Relaxed surfaces of OsIr2Rh2 (P63/mmc)

Miller indices refer to the conventional cell with roughly a = 2.7 Å, c = 22.0 Å. A slab's termination, or an adsorbate's site, needn't be the most stable one. Unless it was free, the lattice is the bulk crystal's, which may come from another functional.

A (0001) slab (4 Ir, 2 Os and 4 Rh atoms), relaxed in RPBE:
10
Lattice="2.7417 0 0 -1.3709 2.3744 0 0 0 34.4179" pbc="T T F"
Rh 1.371 0.791 7.248
Ir 0 0 9.477
Os 0 1.583 11.642
Ir 0 0 13.826
Rh 1.371 0.791 16.091
Rh 0 1.583 18.327
Ir 0 0 20.592
Os 1.371 0.791 22.776
Ir 0 0 24.941
Rh 0 1.583 27.17

A (0001) slab with N added as an adsorbate (16 Ir, 1 N, 8 Os and 16 Rh atoms), relaxed in RPBE with the first 32 atoms held:
41
Lattice="5.4835 0 0 -2.7417 4.7488 0 0 0 34.4179" pbc="T T F"
Rh 1.371 0.791 5.998
Rh 4.113 0.791 5.998
Rh 0 3.166 5.998
Rh 2.742 3.166 5.998
Ir 0 0 8.227
Ir 2.742 0 8.227
Ir -1.371 2.374 8.227
Ir 1.371 2.374 8.227
Os 0 1.583 10.392
Os 2.742 1.583 10.392
Os -1.371 3.957 10.392
Os 1.371 3.957 10.392
Ir 0 0 12.576
Ir 2.742 0 12.576
Ir -1.371 2.374 12.576
Ir 1.371 2.374 12.576
Rh 1.371 0.791 14.841
Rh 4.113 0.791 14.841
Rh 0 3.166 14.841
Rh 2.742 3.166 14.841
Rh 0 1.583 17.077
Rh 2.742 1.583 17.077
Rh -1.371 3.957 17.077
Rh 1.371 3.957 17.077
Ir 0 0 19.342
Ir 2.742 0 19.342
Ir -1.371 2.374 19.342
Ir 1.371 2.374 19.342
Os 1.371 0.791 21.526
Os 4.113 0.791 21.526
Os 0 3.166 21.526
Os 2.742 3.166 21.526
Ir 0 0 23.658
Ir 2.742 0.011 23.706
Ir 1.38 2.369 23.706
Ir 4.104 2.369 23.706
Rh 2.742 1.583 25.919
Rh 0.001 1.613 26.012
Rh -1.345 3.943 26.012
Rh 1.346 3.943 26.012
N 0.001 0.001 27.055

A (0001) slab with N added as an adsorbate (16 Ir, 1 N, 8 Os and 16 Rh atoms), relaxed in RPBE with the first 32 atoms held:
41
Lattice="5.4835 0 0 -2.7417 4.7488 0 0 0 34.4179" pbc="T T F"
Rh 1.371 0.791 5.998
Rh 4.113 0.791 5.998
Rh 0 3.166 5.998
Rh 2.742 3.166 5.998
Ir 0 0 8.227
Ir 2.742 0 8.227
Ir -1.371 2.374 8.227
Ir 1.371 2.374 8.227
Os 0 1.583 10.392
Os 2.742 1.583 10.392
Os -1.371 3.957 10.392
Os 1.371 3.957 10.392
Ir 0 0 12.576
Ir 2.742 0 12.576
Ir -1.371 2.374 12.576
Ir 1.371 2.374 12.576
Rh 1.371 0.791 14.841
Rh 4.113 0.791 14.841
Rh 0 3.166 14.841
Rh 2.742 3.166 14.841
Rh 0 1.583 17.077
Rh 2.742 1.583 17.077
Rh -1.371 3.957 17.077
Rh 1.371 3.957 17.077
Ir 0 0 19.342
Ir 2.742 0 19.342
Ir -1.371 2.374 19.342
Ir 1.371 2.374 19.342
Os 1.371 0.791 21.526
Os 4.113 0.791 21.526
Os 0 3.166 21.526
Os 2.742 3.166 21.526
Ir -1.371 2.374 23.693
Ir 1.371 2.38 23.686
Ir 0.005 4.746 23.686
Ir 2.737 4.746 23.686
Rh 1.371 3.957 25.912
Rh -0.029 1.599 26.034
Rh 2.77 1.599 26.034
Rh -1.371 3.924 26.034
N 1.371 0.791 27.07

A (0001) slab with O added as an adsorbate (16 Ir, 1 O, 8 Os and 16 Rh atoms), relaxed in RPBE with the first 32 atoms held:
41
Lattice="5.4835 0 0 -2.7417 4.7488 0 0 0 34.4179" pbc="T T F"
Rh 1.371 0.791 5.998
Rh 4.113 0.791 5.998
Rh 0 3.166 5.998
Rh 2.742 3.166 5.998
Ir 0 0 8.227
Ir 2.742 0 8.227
Ir -1.371 2.374 8.227
Ir 1.371 2.374 8.227
Os 0 1.583 10.392
Os 2.742 1.583 10.392
Os -1.371 3.957 10.392
Os 1.371 3.957 10.392
Ir 0 0 12.576
Ir 2.742 0 12.576
Ir -1.371 2.374 12.576
Ir 1.371 2.374 12.576
Rh 1.371 0.791 14.841
Rh 4.113 0.791 14.841
Rh 0 3.166 14.841
Rh 2.742 3.166 14.841
Rh 0 1.583 17.077
Rh 2.742 1.583 17.077
Rh -1.371 3.957 17.077
Rh 1.371 3.957 17.077
Ir 0 0 19.342
Ir 2.742 0 19.342
Ir -1.371 2.374 19.342
Ir 1.371 2.374 19.342
Os 1.371 0.791 21.526
Os 4.113 0.791 21.526
Os 0 3.166 21.526
Os 2.742 3.166 21.526
Ir -1.371 2.374 23.705
Ir 1.371 2.381 23.686
Ir 0.005 4.746 23.686
Ir 2.736 4.746 23.686
Rh 1.371 3.957 25.922
Rh -0.038 1.605 25.996
Rh 2.78 1.605 25.996
Rh -1.371 3.913 25.996
O 1.371 0.791 27.176

A (0001) slab with O added as an adsorbate (16 Ir, 1 O, 8 Os and 16 Rh atoms), relaxed in RPBE with the first 32 atoms held:
41
Lattice="5.4835 0 0 -2.7417 4.7488 0 0 0 34.4179" pbc="T T F"
Rh 1.371 0.791 5.998
Rh 4.113 0.791 5.998
Rh 0 3.166 5.998
Rh 2.742 3.166 5.998
Ir 0 0 8.227
Ir 2.742 0 8.227
Ir -1.371 2.374 8.227
Ir 1.371 2.374 8.227
Os 0 1.583 10.392
Os 2.742 1.583 10.392
Os -1.371 3.957 10.392
Os 1.371 3.957 10.392
Ir 0 0 12.576
Ir 2.742 0 12.576
Ir -1.371 2.374 12.576
Ir 1.371 2.374 12.576
Rh 1.371 0.791 14.841
Rh 4.113 0.791 14.841
Rh 0 3.166 14.841
Rh 2.742 3.166 14.841
Rh 0 1.583 17.077
Rh 2.742 1.583 17.077
Rh -1.371 3.957 17.077
Rh 1.371 3.957 17.077
Ir 0 0 19.342
Ir 2.742 0 19.342
Ir -1.371 2.374 19.342
Ir 1.371 2.374 19.342
Os 1.371 0.791 21.526
Os 4.113 0.791 21.526
Os 0 3.166 21.526
Os 2.742 3.166 21.526
Ir 0 0 23.666
Ir 2.742 0.004 23.697
Ir 1.374 2.373 23.697
Ir 4.109 2.373 23.697
Rh 2.742 1.583 25.91
Rh 0 1.63 26.001
Rh -1.33 3.934 26.001
Rh 1.33 3.934 26.001
O 0 0 27.179
